Relaxed structures: Cu9Al4 with Au on 11 of 36 Cu sites and Sn on 3 of 16 Al sites

The cell and atoms relaxed within their starting symmetry. The learned potential PET-MAD chose the sites of any additives.

The crystal (Al13Au11Cu25Sn3), relaxed in r2SCAN:
52
Lattice="9.0301 -0.0153 0.0156 -0.0153 9.012 0.0315 0.0155 0.0314 9.0143" pbc="T T T"
Cu 2.999 8.978 0.064
Au 8.896 5.668 0.235
Cu 6.043 6.114 0.182
Au 5.646 8.9 0.184
Au 2.653 2.782 0.534
Al 0.886 0.964 1.098
Al 7.79 7.8 1.247
Cu 4.558 4.461 1.291
Cu 7.448 1.495 1.533
Cu 1.427 7.506 1.549
Al 7.119 4.124 1.603
Al 4.958 1.927 1.788
Al 4.151 7.261 1.82
Al 1.995 5.04 1.884
Au 0.236 3.168 2.611
Au 2.984 0.338 2.738
Au 6.228 6.163 2.867
Cu 8.896 6.047 3.009
Cu 6.081 8.879 2.962
Cu 3.118 3.084 3.078
Au 8.879 8.855 3.365
Cu 5.541 3.654 3.59
Cu 3.758 5.456 3.619
Al 1.973 7.198 4.049
Al 7.309 1.889 4.109
Cu 4.668 1.445 4.396
Cu 1.498 4.623 4.414
Cu 7.803 4.43 4.64
Cu 4.556 7.731 4.558
Sn 1.605 1.836 4.839
Al 7.24 7.3 4.877
Cu 3.685 3.625 5.437
Cu 5.554 5.457 5.435
Cu 8.998 0.022 5.975
Cu 6.071 3.066 6.004
Cu 3.123 5.978 5.994
Au 0.288 6.356 5.958
Au 6.34 0.347 6.068
Au 2.723 8.547 6.291
Cu 8.466 2.644 6.376
Al 4.964 7.24 7.147
Sn 1.626 4.181 7.233
Sn 4.172 1.78 7.337
Al 7.312 4.835 7.272
Cu 1.355 1.446 7.608
Cu 7.483 7.427 7.588
Cu 4.737 4.583 7.664
Al 7.93 0.891 8.115
Al 0.918 7.929 8.098
Cu 6.284 2.856 8.652
Au 3.021 6.287 8.735
Cu 8.824 3.068 8.928
